Relaxed structures from a DFT study of Sn on In's site next to a vacancy of Zn in InGaZnO4 (P2/m); Ga and Zn ordered in rows, on the In site with 6 O at a mean 2.19 Å

They can include metastable forms, forms that only their symmetry keeps from distorting, and reference structures, such as a clean host or a free molecule. Many lattices were held, and may come from another functional. Learned potentials proposed many of the starting structures, and made any amorphous part.

A supercell with the defect (24 Ga, 23 In, 96 O, 1 Sn and 23 Zn atoms, net moment 1 μB), relaxed in HSE06:
167
Lattice="-6.6269 -7.6318 8.5523 -6.6422 7.5823 -8.6074 -3.3892 -9.5682 -8.6349" pbc="T T T"
O -9.982 -1.949 -14.881
O -13.377 -5.829 -12.824
O -8.349 -2.904 -12.806
O -10.004 -0.043 -12.794
O -10.015 -5.782 -12.73
O -6.662 -5.807 -12.704
O -11.668 -2.911 -12.678
O -8.282 2.829 -12.648
In -11.678 -4.849 -11.734
In -8.379 -4.814 -11.732
In -9.999 -1.971 -11.716
In -6.698 -1.974 -11.697
In -8.333 0.897 -11.664
O -11.705 -6.766 -10.71
O -6.731 -3.881 -10.665
O -8.366 -1.024 -10.677
O -8.378 -6.722 -10.563
O -10.017 -3.881 -10.579
Zn -11.677 -6.738 -8.724
Zn -6.697 -3.868 -8.687
Zn -8.34 -1.017 -8.705
Ga -13.386 -9.636 -8.619
Ga -6.716 -9.6 -8.603
Ga -15.002 -6.791 -8.644
Ga -8.376 -6.732 -8.626
Zn -5.029 -6.736 -8.641
Ga -10.026 -3.885 -8.65
Ga -5.034 -1.016 -8.598
Ga -6.695 1.859 -8.583
Ga -8.31 4.693 -8.59
O -13.378 -7.743 -8.478
O -6.769 -7.711 -8.436
O -8.418 -4.851 -8.402
O -10.057 -2.007 -8.42
O -9.973 -7.653 -8.312
O -11.617 -4.804 -8.317
O -4.981 -4.781 -8.299
O -6.635 -1.932 -8.281
O -8.291 0.902 -8.274
O -6.824 3.664 -8.325
O -6.751 -9.599 -6.469
O -15.016 -6.782 -6.49
O -8.39 -6.752 -6.454
O -11.685 -1.029 -6.495
O -13.323 -9.623 -6.441
O -9.957 -9.56 -6.36
O -11.602 -6.692 -6.359
O -10.047 -3.887 -6.437
O -3.39 -3.884 -6.437
O -13.249 -3.829 -6.353
O -5.041 -1.022 -6.43
O -6.696 1.797 -6.382
O -8.38 4.715 -6.384
Ga -14.961 -10.574 -6.28
O -4.964 -6.68 -6.35
O -6.61 -3.827 -6.33
O -8.266 -0.979 -6.312
O -9.925 1.885 -6.325
Ga -8.346 -10.525 -6.156
Ga -9.994 -7.673 -6.167
Ga -6.647 -1.94 -6.15
Zn -6.613 3.792 -6.193
Zn -11.662 -10.564 -6.085
Zn -5.039 -10.516 -6.058
Zn -13.308 -7.699 -6.089
Zn -6.685 -7.667 -6.062
Ga -3.347 -7.663 -6.132
Ga -11.641 -4.813 -6.15
Zn -8.34 -4.81 -6.083
Ga -4.998 -4.798 -6.139
Zn -9.983 -1.953 -6.108
Zn -3.337 -1.94 -6.053
Ga -8.305 0.909 -6.144
O -4.89 4.751 -6.139
Zn -4.987 0.919 -6.041
O -8.349 -10.53 -4.214
O -9.999 -7.68 -4.221
O -11.655 -4.828 -4.207
O -5.003 -4.8 -4.199
O -13.215 -1.9 -4.21
O -6.657 -1.94 -4.203
O -8.337 0.905 -4.185
O -10.009 -13.394 -4.108
O -11.626 -10.571 -4.103
O -13.287 -7.674 -4.105
O -6.656 -7.644 -4.079
O -8.323 -4.777 -4.088
O -10.015 -1.868 -4.098
O -3.308 -1.918 -4.067
O -11.602 0.796 -4.065
O -4.93 0.941 -4.053
In -8.353 -12.44 -3.104
In -10 -9.585 -3.104
In -6.683 -9.568 -3.074
In -11.651 -6.735 -3.102
In -8.336 -6.709 -3.104
In -5.009 -6.699 -3.067
In -10.001 -3.852 -3.096
In -6.656 -3.846 -3.106
In -3.334 -3.834 -3.065
Sn -11.621 -1.037 -3.055
In -8.301 -0.981 -3.109
In -4.987 -0.979 -3.073
In -1.674 -0.974 -3.053
In -9.96 1.857 -3.067
In -6.637 1.889 -3.107
In -11.656 -12.453 -3.034
In -13.274 -3.873 -3.019
In -3.321 1.875 -2.967
O -11.629 -2.844 -2.159
O -11.664 -14.395 -2.077
O -6.709 -11.5 -2.098
O -8.361 -8.624 -2.092
O -10.008 -5.775 -2.095
O -3.367 -5.742 -2.059
O -5.021 -2.895 -2.082
O -6.669 -0.03 -2.088
O -8.364 -14.37 -2
O -9.985 -11.489 -1.969
O -11.649 -8.648 -1.986
O -5.012 -8.601 -1.958
O -13.294 -5.794 -1.976
O -6.675 -5.739 -1.968
O -8.314 -2.872 -1.999
O -10.046 -0.1 -1.977
O -1.677 -2.857 -1.943
O -3.311 -0.037 -1.922
Zn -6.681 -11.481 -0.116
Zn -8.328 -8.618 -0.112
Zn -10.002 -5.817 -0.12
Zn -3.334 -5.727 -0.073
Zn -4.977 -2.874 -0.095
Ga -8.261 -2.841 -0.077
Zn -13.24 -0.122 -0.078
Zn -6.627 -0.004 -0.1
Ga -9.996 -11.502 -0.024
Ga -5.025 -8.606 -0.026
Ga -6.676 -5.747 -0.031
O -8.389 -12.486 0.154
O -10.04 -9.613 0.17
O -11.706 -6.77 0.168
O -5.069 -6.717 0.175
O -9.832 -3.857 0.198
O -6.7 -3.86 0.173
O -8.343 -0.994 0.158
O -1.719 -1 0.205
O -9.954 -15.3 0.259
O -6.627 -9.538 0.277
O -8.27 -6.679 0.295
O -3.299 -3.791 0.321
O -4.939 -0.943 0.302
O -11.561 -0.899 0.391
O -8.402 -2.96 2.08
O -6.686 -5.759 2.158
O -9.893 -5.668 2.21
O -8.245 -8.562 2.263
O -4.94 -2.835 2.281
Ga -6.632 -9.534 2.431
Zn -8.308 -12.431 2.529
Ga -8.287 -6.676 2.451
Zn -4.985 -6.688 2.523
Zn -6.652 -3.823 2.537
Ga -3.315 -3.806 2.468
Ga -9.973 -3.825 2.607
O -8.294 -6.693 4.403
In -6.631 -5.742 5.522
O -6.583 -7.706 6.503
